Relaxed structures from a DFT study of a Si dangling bond (backed by two Si and one Ge) near the interface of SiO2 on Si0.5Ge0.5(001) strained to Si

They can include metastable forms and reference structures, such as a clean host or a free molecule. Learned potentials proposed many of the starting structures, and made any amorphous part.

A periodic cell (Ge88H11O138Si178, net moment 1 μB), relaxed in HSE06:
415
Lattice="10.8886 10.8886 0 -10.8886 10.8886 0 0.5626 0.159 30.5215" pbc="T T T"
O 2.858 8.154 0.148
O -8.016 8.158 0.154
O -2.516 2.665 0.273
O -2.509 13.552 0.275
Si 1.694 7.076 0.6
Si -6.944 9.315 0.64
Si 3.937 9.305 0.636
Si 4.405 15.037 0.629
Si -6.484 15.056 0.638
Si 1.709 17.966 0.602
Si -1.745 9.102 0.75
Si -9.56 12.096 0.702
Si 1.329 12.094 0.707
Si -1.749 19.97 0.733
Si -3.378 7.335 0.779
Si -3.598 12.42 0.776
Si 7.286 12.418 0.771
Si -3.372 18.193 0.812
Si -1.443 3.775 0.854
Si -1.44 14.664 0.859
Si 2.81 5.4 1.886
Ge 5.618 8.195 1.94
Si 2.823 16.287 1.882
Si -2.574 5.485 2.019
Ge -5.26 8.217 1.95
Ge 0.132 8.221 1.971
Si -8.079 10.859 2.019
Si 2.815 10.856 2.019
Ge -5.179 13.671 2.045
Ge 5.711 13.667 2.046
Si -2.575 16.355 2.042
Ge 0.134 19.105 1.962
Si -2.596 10.814 2.129
Si 8.289 10.801 2.11
Ge 0.123 2.618 2.164
Ge 0.129 13.509 2.167
Ge -6.674 6.765 3.322
Ge 4.205 6.759 3.327
Si 1.541 4.069 3.39
Ge -1.174 6.785 3.442
Si -9.402 9.534 3.432
Si 1.49 9.536 3.435
Ge -6.676 12.27 3.367
Ge 4.215 12.267 3.368
Si 1.55 14.959 3.389
Ge -1.17 17.675 3.44
Si -3.877 4.142 3.47
Si -4.001 9.544 3.484
Si 6.887 9.532 3.466
Si -3.881 15.02 3.487
Ge 9.63 12.144 3.551
Ge -1.252 12.154 3.562
Ge 0.182 5.382 4.848
Si -8.015 8.167 4.755
Si -2.583 8.186 4.805
Si 2.874 8.169 4.759
Si -8.005 13.646 4.8
Si 2.888 13.645 4.8
Ge -5.329 16.314 4.84
Ge 0.189 16.269 4.848
Ge 5.564 16.315 4.836
Si -2.585 19.071 4.798
Si -2.569 2.752 4.851
Ge 0.153 10.801 4.931
Ge -5.351 10.891 4.867
Ge 5.543 10.884 4.86
Si -2.567 13.638 4.864
Ge 0.148 21.687 4.926
Si -1.224 4.059 6.247
Ge -3.91 6.811 6.231
Ge 1.572 6.797 6.222
Si -6.731 9.51 6.215
Si 4.161 9.51 6.215
Ge -9.34 12.255 6.23
Ge 1.553 12.257 6.233
Ge 6.968 12.266 6.247
Si -6.696 14.97 6.239
Si 4.196 14.971 6.236
Ge -3.911 17.699 6.23
Ge 1.576 17.686 6.223
Si -1.275 9.484 6.273
Ge -3.922 12.264 6.255
Si -1.219 14.952 6.251
Si -1.279 20.37 6.269
Si -2.577 5.397 7.622
Ge -5.316 8.208 7.63
Ge 0.146 8.159 7.636
Ge 5.574 8.207 7.631
Si -8.04 10.845 7.634
Si 2.852 10.845 7.635
Ge 5.586 13.653 7.649
Si -2.576 16.287 7.623
Ge 0.145 19.047 7.633
Ge 0.154 2.735 7.661
Si 2.877 5.414 7.656
Si -2.592 10.856 7.656
Si 8.296 10.857 7.65
Ge 0.156 13.624 7.663
Ge -5.305 13.654 7.652
Si 2.881 16.302 7.656
Ge -1.238 6.763 9.035
Si 1.515 9.515 9.037
Si 6.95 9.538 9.049
Ge -6.705 12.246 9.018
Ge 4.186 12.247 9.018
Si -3.899 14.973 9.05
Si 6.989 14.972 9.049
Ge -1.237 17.654 9.036
Si 1.512 20.403 9.036
Si 1.547 4.069 9.05
Ge 4.206 6.81 9.067
Si -3.939 9.536 9.051
Ge -1.254 12.238 9.072
Ge 9.633 12.237 9.07
Si 1.55 14.959 9.051
Ge 4.207 17.699 9.068
Si -2.592 8.162 10.399
Si 8.297 8.165 10.399
Ge -5.328 10.89 10.447
Ge 5.561 10.89 10.447
Si -8.004 13.628 10.449
Si 2.886 13.629 10.45
Ge 0.154 5.38 10.453
Si 2.848 8.206 10.459
Ge 0.145 10.835 10.467
Si -2.589 13.641 10.478
Si 8.299 13.64 10.478
Ge -5.273 16.303 10.464
Ge 0.155 16.27 10.452
Ge 5.616 16.302 10.465
Si 2.847 19.095 10.457
Ge 0.144 21.724 10.466
Si -1.289 9.481 11.808
Si 9.6 9.482 11.809
Si -6.725 9.576 11.847
Si 4.165 9.577 11.848
Si -1.228 4.069 11.875
Si 4.225 4.072 11.854
Ge -3.879 6.805 11.873
Ge 1.543 6.773 11.857
Ge -9.325 12.233 11.851
Ge 1.565 12.233 11.851
Ge -3.973 12.286 11.884
Ge 6.916 12.287 11.885
Si -1.228 14.959 11.874
Si 4.226 14.961 11.855
Ge -3.879 17.695 11.871
Ge 1.543 17.661 11.857
Ge 0.176 2.721 13.249
Ge 0.067 8.118 13.211
Ge -5.315 8.241 13.189
Ge 5.575 8.242 13.189
Si -2.658 10.798 13.174
Si 8.231 10.799 13.176
Ge 0.176 13.61 13.248
Ge 0.067 19.008 13.211
Si -2.542 5.411 13.289
Si 2.921 5.404 13.257
Si -8.02 10.885 13.325
Si 2.869 10.885 13.325
Si -2.542 16.301 13.287
Si 2.922 16.293 13.258
Ge -5.337 13.683 13.373
Ge 5.552 13.683 13.374
Ge -1.277 12.136 14.501
Ge 9.612 12.136 14.503
Si 1.593 4.06 14.637
Ge 4.264 6.852 14.625
Si 1.463 9.446 14.553
Si 1.593 14.949 14.636
Ge 4.264 17.741 14.626
Si 1.464 20.334 14.555
Si -3.978 9.533 14.654
Si 6.911 9.533 14.655
Si -3.871 15.034 14.732
Si 7.018 15.033 14.735
Ge -1.25 6.78 14.761
Ge -6.723 12.284 14.828
Ge 4.165 12.284 14.829
Ge -1.25 17.67 14.76
Si 0.052 10.723 15.861
Si 0.053 21.611 15.863
Si 2.802 8.17 15.972
Si -2.516 13.545 15.951
Si 8.374 13.545 15.954
Si 2.803 19.06 15.974
Ge 0.251 5.377 16.069
Ge -5.067 5.716 16.116
Ge 5.822 5.716 16.115
Si -2.64 8.235 16.077
Si 8.249 8.235 16.077
Ge 0.251 16.267 16.067
Si 3.01 2.993 16.219
Ge -5.266 10.879 16.168
Ge 5.623 10.879 16.168
Si 3.008 13.882 16.22
O 1.082 0.879 16.588
O 1.08 11.768 16.588
Si -0.808 3.609 17.226
Si -0.81 14.5 17.222
Si 4.232 4.602 17.348
Si 4.231 15.491 17.349
Si 1.83 6.573 17.383
Si -6.901 9.603 17.363
Si 3.986 9.602 17.36
Si -1.457 9.751 17.352
Si 9.432 9.75 17.354
Si -3.571 12.055 17.406
Si 7.318 12.054 17.408
Si 1.829 17.462 17.383
Si 0.801 2.005 17.718
O 2.291 2.659 17.708
Si 0.797 12.896 17.716
O 2.288 13.548 17.709
Ge -3.946 7.182 17.782
Ge 6.943 7.18 17.782
O 3.071 5.636 17.898
O -2.47 10.936 17.895
O 8.419 10.935 17.896
O 3.07 16.524 17.899
H -7.813 10.565 18.04
H 3.075 10.563 18.038
H -1.241 4.018 18.573
O -5.867 14.859 18.622
H -1.244 14.908 18.57
O 5.021 14.859 18.622
O 1.103 7.199 18.696
O -0.895 8.948 18.667
O -4.075 12.905 18.704
O 6.814 12.905 18.705
O 1.102 18.086 18.696
O -0.896 19.836 18.669
Si -5.547 8.559 18.903
Si 5.34 8.557 18.898
O 0.328 1.231 19.055
O 0.317 12.124 19.051
O -3.338 4.477 19.416
Si -0.249 7.67 19.431
Si -4.562 14.292 19.376
Si 6.327 14.294 19.375
O -3.339 15.364 19.421
Si -0.25 18.557 19.432
O -1.289 6.416 19.474
O -1.29 17.304 19.477
Si -2.867 6.024 19.659
O -4.946 9.851 19.739
O 5.938 9.852 19.733
Si -2.869 16.912 19.661
O -6.122 7.538 20.057
O 4.767 7.536 20.053
Si 0.044 1.253 20.639
Si 0.044 12.146 20.638
O 0.168 8.158 20.912
O -5.037 13.992 20.873
O 5.855 13.998 20.874
O 0.17 19.045 20.913
O -1.54 12.092 21.018
O 9.346 12.084 21.006
O 0.679 2.62 21.184
O -3.131 6.316 21.246
Si -5.234 10.416 21.234
Si 5.649 10.417 21.226
O 0.712 10.793 21.242
O 0.688 13.51 21.177
O -3.134 17.205 21.248
O -10.178 10.792 21.251
O -6.231 11.68 21.29
O 4.657 11.685 21.283
O -7.623 13.863 21.514
O 3.273 13.869 21.526
Si -6.303 7.682 21.664
Si 4.582 7.684 21.659
Si -6.167 13.235 21.734
Si 4.729 13.237 21.736
O -3.834 10.907 21.844
O 7.051 10.903 21.836
O 1.61 4.978 21.917
Si 0.055 9.452 21.872
O 1.61 15.869 21.915
Si 0.052 20.337 21.875
O 3.059 7.28 22.009
O 3.064 18.167 22.019
Si 1.796 3.359 22.074
O -5.936 9.211 22.067
O 4.943 9.215 22.06
O -1.524 9.724 22.122
O 9.36 9.719 22.117
Si 8.604 11.147 22.112
Si -2.281 11.152 22.122
Si 1.798 14.25 22.074
O -5.337 6.696 22.49
O 5.55 6.705 22.49
Si -3.847 6.116 22.69
Si -3.852 17.006 22.691
Si 2.345 6.089 22.833
Si 2.347 16.974 22.837
O -3.894 4.561 23.154
O -3.907 15.451 23.153
O 0.79 9.171 23.271
O -5.671 13.419 23.264
O 5.235 13.412 23.264
O 0.778 20.053 23.278
O 1.54 2.835 23.575
O 3.489 5.27 23.628
O -2.137 11.839 23.569
O 8.748 11.839 23.555
O 1.532 13.726 23.574
O 3.484 16.144 23.631
O 1.35 6.71 23.934
O -3.136 6.961 23.873
O 1.352 17.593 23.938
O -3.138 17.844 23.877
Si -4.685 14.388 24.106
Si 6.217 14.386 24.106
H 1.972 3.26 24.32
H 1.967 14.144 24.321
Si 0.683 8.083 24.454
Si 0.679 18.963 24.459
O -0.844 7.77 24.787
O -0.844 18.638 24.799
O -3.678 13.449 24.943
O 7.228 13.454 24.947
Si -2.787 12.103 25.013
Si 8.111 12.101 25.006
Si 3.928 5.126 25.163
Si -2.279 7.228 25.218
O -5.559 15.229 25.177
O 5.337 15.226 25.172
Si 3.93 16.003 25.165
Si -2.286 18.112 25.224
O -3.685 10.812 25.446
O 7.207 10.817 25.444
O 2.735 4.236 25.815
O 4.074 6.572 25.847
O 1.398 8.65 25.765
O 2.744 15.111 25.826
O 4.074 17.454 25.839
O 1.396 19.533 25.768
O -2.13 5.827 26.03
O 9.349 12.341 26.015
O -1.565 12.358 26.037
O -2.156 16.716 26.05
O -2.923 8.371 26.175
O 7.963 8.377 26.172
O -5.436 8.829 26.221
O 5.45 8.838 26.219
Si -3.995 9.559 26.433
Si 6.893 9.564 26.43
H -8.033 10.614 26.387
H 2.847 10.626 26.389
O 0.802 2.664 26.686
O 0.768 13.587 26.686
Si -6.324 7.66 26.925
Si 4.563 7.672 26.929
Si -8.72 9.442 26.939
Si 2.162 9.452 26.939
Si -0.701 2.23 27.146
Si 2.066 3.567 27.123
Si 2.055 14.452 27.13
Si -0.726 13.14 27.165
O -1.485 3.615 27.486
Si -1.881 5.192 27.497
O -1.519 14.518 27.52
Si -1.882 16.106 27.524
O -7.621 8.397 27.553
O 3.264 8.41 27.554
O -7.69 13.545 27.817
O 3.159 13.506 27.828
O -3.97 10.176 27.936
O 6.92 10.177 27.934
O 5.33 15.045 27.928
O -5.494 15.063 27.945
O -5.455 6.837 28.027
O 5.433 6.858 28.037
O 1.646 4.756 28.117
O 1.094 9.953 28.05
O 1.664 15.641 28.135
O 1.107 20.834 28.055
O -0.668 6.034 28.196
O -0.637 16.934 28.179
O -3.251 5.359 28.332
O -5.463 12.368 28.292
O 5.404 12.351 28.283
O -0.527 12.074 28.377
O 10.363 12.058 28.366
O -3.221 16.334 28.399
Si 4.596 13.725 28.527
Si -6.258 13.751 28.529
Si 6.055 16.341 28.6
Si -4.814 16.379 28.627
Si -4.706 11.128 29.017
Si 6.175 11.123 29.013
Si 0.603 5.528 29.07
Si 0.138 10.76 29.073
Si 11.031 10.75 29.07
Si 0.617 16.424 29.074
O -0.968 9.742 29.693
O 9.925 9.728 29.682
O 1.431 6.71 29.796
O -5.773 10.23 29.841
O 5.115 10.217 29.839
O 1.449 17.604 29.796
H -3.109 7.247 29.873
O -3.61 11.79 29.992
O 7.265 11.8 29.984
O 0.018 4.482 30.137
O -6.465 14.079 30.101
O 4.416 14.053 30.103
O 0.01 15.391 30.142
H 2.504 2.233 30.221
O 5.782 5.418 30.225
H 2.495 13.128 30.229
O 5.787 16.271 30.203
O -9.934 11.207 30.385
O 0.96 11.205 30.386

A periodic cell (Ge88H11O138Si178, charge -1), relaxed in HSE06:
415
Lattice="10.8886 10.8886 0 -10.8886 10.8886 0 0.5626 0.159 30.5215" pbc="T T T"
O -8.026 8.16 0.154
O 2.864 8.152 0.157
O -2.52 2.665 0.281
O -2.52 13.563 0.285
Si -3.447 18.131 0.441
Si 1.706 7.071 0.606
Si -6.956 9.318 0.641
Si -6.491 15.025 0.639
Si 4.402 15.043 0.641
Si 1.685 17.977 0.607
Si 3.972 9.282 0.657
Si -9.561 12.111 0.719
Si 1.326 12.102 0.719
Si -1.832 19.907 0.715
Si -3.38 7.338 0.791
Si -1.742 9.103 0.763
Si -3.604 12.43 0.781
Si 7.291 12.408 0.786
Si -1.446 3.771 0.862
Si -1.479 14.708 0.878
Si 2.818 5.394 1.891
Ge 5.711 8.151 1.876
Si 2.81 16.294 1.883
Ge 0.099 19.123 1.949
Si -2.576 5.484 2.026
Ge -5.268 8.222 1.954
Ge 0.14 8.219 1.975
Si -8.083 10.862 2.028
Si 2.821 10.851 2.014
Si -2.635 16.459 1.965
Si -2.597 10.821 2.131
Si 8.295 10.78 2.106
Ge -5.171 13.679 2.065
Ge 5.709 13.663 2.05
Ge 0.107 2.613 2.185
Ge 0.112 13.53 2.159
Ge -6.683 6.768 3.323
Ge 4.239 6.782 3.292
Si 1.54 4.069 3.391
Ge -1.172 6.786 3.445
Si -9.414 9.525 3.424
Si 1.497 9.539 3.436
Si 6.872 9.52 3.447
Ge -6.674 12.273 3.371
Ge 4.211 12.264 3.373
Si 1.543 14.963 3.393
Ge -1.188 17.662 3.411
Si -3.881 4.14 3.476
Si -4.004 9.549 3.485
Si -3.853 15.066 3.454
Ge 9.608 12.135 3.557
Ge -1.251 12.165 3.561
Si 2.888 8.164 4.743
Si -8.021 8.174 4.756
Si -2.584 8.19 4.804
Si -8.006 13.647 4.803
Si 2.886 13.648 4.798
Si -2.571 13.661 4.848
Ge -5.328 16.318 4.822
Ge 0.179 16.287 4.837
Ge 5.559 16.319 4.835
Si -2.585 19.072 4.777
Si -2.573 2.752 4.859
Ge 0.183 5.383 4.851
Ge 0.152 10.804 4.925
Ge -5.351 10.895 4.872
Ge 5.552 10.878 4.852
Ge 0.145 21.686 4.922
Si -1.225 4.062 6.25
Ge -3.913 6.813 6.229
Ge 1.581 6.802 6.213
Si -6.733 9.511 6.215
Si 4.162 9.513 6.207
Ge -9.344 12.253 6.227
Ge -3.917 12.278 6.245
Ge 1.552 12.26 6.231
Ge 6.96 12.266 6.249
Si -6.691 14.978 6.23
Si -1.216 14.959 6.243
Si 4.192 14.973 6.236
Ge -3.909 17.703 6.215
Ge 1.574 17.686 6.22
Si -1.275 9.489 6.27
Si -1.286 20.366 6.26
Si -2.578 5.4 7.623
Ge -5.316 8.21 7.63
Ge 0.15 8.161 7.629
Ge 5.576 8.207 7.621
Si -8.043 10.847 7.633
Si 2.851 10.845 7.629
Si -2.593 10.864 7.649
Si 8.295 10.856 7.646
Ge -5.305 13.659 7.646
Ge 5.584 13.657 7.649
Si -2.578 16.291 7.615
Ge 0.143 19.05 7.627
Ge 0.154 2.735 7.66
Si 2.878 5.416 7.651
Ge 0.154 13.628 7.658
Si 2.879 16.307 7.654
Si 1.548 4.071 9.046
Ge -1.236 6.768 9.031
Si -3.938 9.541 9.046
Si 1.514 9.517 9.034
Si 6.949 9.538 9.044
Ge -6.704 12.249 9.013
Ge 4.184 12.248 9.015
Si -3.898 14.976 9.045
Si 1.548 14.961 9.048
Si 6.988 14.974 9.049
Ge -1.239 17.655 9.03
Si 1.509 20.403 9.033
Ge 4.208 6.814 9.061
Ge -1.253 12.242 9.069
Ge 9.631 12.237 9.067
Ge 4.207 17.7 9.068
Ge 0.153 5.382 10.448
Si -2.591 8.167 10.396
Si 8.296 8.166 10.395
Ge -5.33 10.893 10.443
Ge 5.56 10.891 10.442
Si -8.004 13.63 10.446
Si 2.885 13.63 10.447
Ge 0.152 16.272 10.448
Si 2.848 8.207 10.454
Ge 0.144 10.837 10.464
Si -2.59 13.644 10.475
Si 8.299 13.641 10.475
Ge -5.274 16.304 10.46
Ge 5.616 16.305 10.465
Si 2.846 19.096 10.456
Ge 0.143 21.725 10.464
Si -1.289 9.483 11.807
Si 9.598 9.483 11.806
Si -6.725 9.579 11.845
Si 4.164 9.578 11.844
Ge -9.325 12.234 11.848
Ge 1.564 12.234 11.849
Si -1.228 4.071 11.871
Si 4.225 4.074 11.852
Ge -3.878 6.809 11.869
Ge 1.543 6.774 11.853
Ge -3.973 12.288 11.881
Ge 6.914 12.287 11.882
Si -1.228 14.96 11.872
Si 4.224 14.962 11.853
Ge -3.88 17.696 11.867
Ge 1.541 17.662 11.854
Ge 0.176 2.722 13.245
Ge 0.067 8.12 13.209
Ge -5.314 8.244 13.186
Ge 5.574 8.243 13.186
Si -2.658 10.8 13.174
Si 8.23 10.8 13.174
Ge 0.175 13.611 13.246
Ge 0.066 19.009 13.209
Si -2.542 5.413 13.286
Si 2.921 5.405 13.254
Si -8.021 10.886 13.323
Si 2.868 10.886 13.322
Si -2.543 16.301 13.286
Si 2.92 16.293 13.255
Ge -5.338 13.684 13.37
Ge 5.551 13.683 13.371
Ge -1.276 12.137 14.501
Ge 9.613 12.137 14.5
Si 1.593 4.06 14.634
Ge 4.263 6.854 14.623
Si 1.463 9.447 14.553
Si 1.592 14.949 14.635
Ge 4.263 17.742 14.623
Si 1.462 20.336 14.553
Si -3.979 9.534 14.654
Si 6.909 9.534 14.653
Si -3.871 15.034 14.731
Si 7.018 15.034 14.73
Ge -1.25 6.781 14.759
Ge -6.724 12.284 14.826
Ge 4.164 12.284 14.827
Ge -1.251 17.671 14.759
Si 0.052 10.721 15.862
Si 0.052 21.611 15.861
Si 2.801 8.17 15.971
Si -2.516 13.545 15.951
Si 8.372 13.545 15.951
Si 2.801 19.059 15.97
Ge 0.25 5.377 16.066
Ge -5.068 5.716 16.114
Ge 5.82 5.716 16.113
Si -2.642 8.233 16.076
Si 8.247 8.235 16.076
Ge 0.249 16.267 16.067
Si 3.008 2.994 16.217
Ge -5.267 10.879 16.168
Ge 5.621 10.878 16.168
Si 3.008 13.882 16.218
O 1.079 0.876 16.594
O 1.079 11.763 16.594
Si -0.811 3.611 17.222
Si -0.81 14.498 17.223
Si 4.231 4.602 17.346
Si 4.231 15.491 17.347
Si 1.829 6.572 17.38
Si -6.903 9.601 17.361
Si 3.986 9.6 17.361
Si -1.459 9.749 17.351
Si 9.429 9.751 17.35
Si -3.571 12.054 17.406
Si 7.317 12.055 17.406
Si 1.829 17.462 17.38
Si 0.798 2.009 17.717
O 2.288 2.661 17.707
Si 0.798 12.895 17.717
O 2.289 13.548 17.708
Ge -3.948 7.179 17.783
Ge 6.941 7.18 17.781
O 3.07 5.636 17.898
O -2.47 10.934 17.896
O 8.418 10.936 17.896
O 3.07 16.525 17.898
H -7.813 10.561 18.042
H 3.075 10.56 18.043
H -1.245 4.019 18.569
O -5.868 14.858 18.621
H -1.242 14.904 18.572
O 5.02 14.86 18.622
O 1.1 7.196 18.694
O -0.897 8.947 18.668
O -4.075 12.904 18.705
O 6.813 12.905 18.704
O 1.102 18.087 18.694
O -0.896 19.837 18.666
Si -5.55 8.554 18.901
Si 5.338 8.553 18.901
O 0.324 1.241 19.057
O 0.323 12.127 19.057
O -3.341 4.475 19.423
Si -0.25 7.668 19.43
Si -4.563 14.292 19.374
Si 6.324 14.292 19.376
O -3.34 15.364 19.418
Si -0.25 18.558 19.428
O -1.291 6.415 19.478
O -1.289 17.304 19.473
Si -2.87 6.022 19.663
O -4.953 9.848 19.737
O 5.938 9.847 19.737
Si -2.868 16.912 19.658
O -6.125 7.535 20.057
O 4.764 7.534 20.058
Si 0.046 1.257 20.642
Si 0.046 12.143 20.642
O 0.174 8.155 20.91
O -5.036 13.994 20.872
O 5.849 13.991 20.873
O 0.169 19.046 20.91
O -1.54 12.084 21.016
O 9.349 12.089 21.015
O 0.686 2.619 21.191
Si -5.237 10.412 21.233
Si 5.653 10.411 21.232
O -10.176 10.791 21.245
O 0.714 10.79 21.245
O 0.684 13.506 21.19
O -3.13 17.204 21.245
O -3.131 6.313 21.251
O -6.227 11.681 21.293
O 4.657 11.676 21.291
O -7.617 13.863 21.526
O 3.268 13.858 21.531
Si -6.306 7.678 21.663
Si 4.586 7.676 21.665
Si -6.159 13.235 21.74
Si 4.726 13.23 21.74
O -3.833 10.895 21.838
O 7.055 10.902 21.835
O 1.612 4.976 21.927
Si 0.059 9.447 21.873
O 1.612 15.863 21.92
Si 0.055 20.337 21.873
O 3.065 7.273 22.022
O 3.062 18.162 22.019
Si 1.801 3.358 22.084
O -5.941 9.208 22.065
O 4.953 9.206 22.067
O -1.521 9.716 22.119
O 9.365 9.721 22.119
Si -2.28 11.143 22.12
Si 8.607 11.149 22.119
Si 1.797 14.246 22.084
O -5.338 6.694 22.488
O 5.555 6.691 22.488
Si -3.85 6.112 22.695
Si -3.843 17.003 22.691
Si 2.349 6.083 22.847
Si 2.344 16.972 22.842
O -3.899 4.557 23.156
O -3.889 15.446 23.151
O 0.793 9.165 23.271
O -5.655 13.417 23.266
O 5.232 13.409 23.266
O 0.789 20.055 23.271
O 1.543 2.83 23.583
O 3.487 5.255 23.639
O -2.141 11.829 23.564
O 8.746 11.838 23.562
O 1.533 13.725 23.584
O 3.482 16.147 23.64
O 1.354 6.709 23.944
O -3.141 6.957 23.879
O 1.343 17.594 23.934
O -3.131 17.848 23.871
Si -4.668 14.387 24.108
Si 6.213 14.383 24.111
H 1.977 3.247 24.332
H 1.96 14.146 24.335
Si 0.682 8.082 24.46
Si 0.681 18.969 24.458
O -0.848 7.768 24.778
O -0.846 18.662 24.79
O -3.662 13.447 24.945
O 7.223 13.448 24.949
Si -2.78 12.094 25.015
Si 8.107 12.095 25.015
Si 3.936 5.117 25.174
Si -2.28 7.226 25.222
O -5.542 15.233 25.172
O 5.333 15.224 25.175
Si 3.927 16.003 25.175
Si -2.28 18.115 25.223
O -3.686 10.809 25.449
O 7.204 10.809 25.444
O 2.756 4.215 25.83
O 4.072 6.571 25.839
O 1.388 8.655 25.772
O 2.74 15.111 25.832
O 4.076 17.454 25.846
O 1.408 19.535 25.761
O -2.126 5.828 26.035
O -1.545 12.333 26.025
O 9.343 12.34 26.022
O -2.133 16.714 26.03
O -2.921 8.372 26.177
O 7.959 8.372 26.17
O -5.434 8.827 26.229
O 5.448 8.834 26.224
Si -3.995 9.558 26.441
Si 6.89 9.559 26.439
H -8.03 10.614 26.393
H 2.846 10.619 26.399
O 0.791 2.675 26.672
O 0.791 13.554 26.68
Si -6.325 7.66 26.935
Si 4.563 7.663 26.931
Si -8.724 9.445 26.944
Si 2.16 9.446 26.95
Si 2.062 3.556 27.133
Si 2.056 14.445 27.139
Si -0.704 2.232 27.152
Si -0.708 13.119 27.154
O -1.493 3.616 27.488
Si -1.88 5.194 27.506
O -1.494 14.502 27.484
Si -1.883 16.083 27.504
O -7.624 8.398 27.557
O 3.259 8.397 27.553
O -7.723 13.51 27.842
O 3.171 13.511 27.831
O -3.965 10.174 27.943
O 6.918 10.184 27.935
O 5.34 15.047 27.934
O -5.562 15.057 27.935
O -5.456 6.838 28.035
O 5.428 6.841 28.029
O 1.094 20.834 28.045
O 1.644 4.751 28.119
O 1.096 9.943 28.064
O 1.643 15.63 28.136
O -0.662 6.032 28.199
O -0.654 16.916 28.176
O -3.249 5.371 28.337
O -5.47 12.355 28.27
O 5.409 12.352 28.292
O -3.257 16.237 28.326
O -0.526 12.06 28.373
O 10.371 12.068 28.37
Si -6.278 13.728 28.532
Si 4.605 13.726 28.538
Si 6.057 16.344 28.612
Si -4.831 16.355 28.617
Si -4.711 11.129 29.019
Si 6.174 11.118 29.027
Si 0.607 5.525 29.079
Si 0.14 10.755 29.085
Si 11.034 10.755 29.08
Si 0.599 16.418 29.082
O -0.967 9.738 29.703
O 9.928 9.755 29.696
O 1.436 6.706 29.801
O -5.778 10.228 29.84
O 5.108 10.218 29.844
O 1.442 17.598 29.793
H -3.108 7.253 29.883
O -3.623 11.803 29.994
O 7.264 11.801 29.994
O 0.015 4.48 30.143
O -6.449 14.024 30.113
O 4.419 14.06 30.11
O 5.756 5.375 30.208
H 2.492 13.131 30.236
O -0.001 15.386 30.151
O 5.79 16.274 30.213
H 2.495 2.296 30.278
O -9.885 11.225 30.356
O 0.958 11.213 30.393
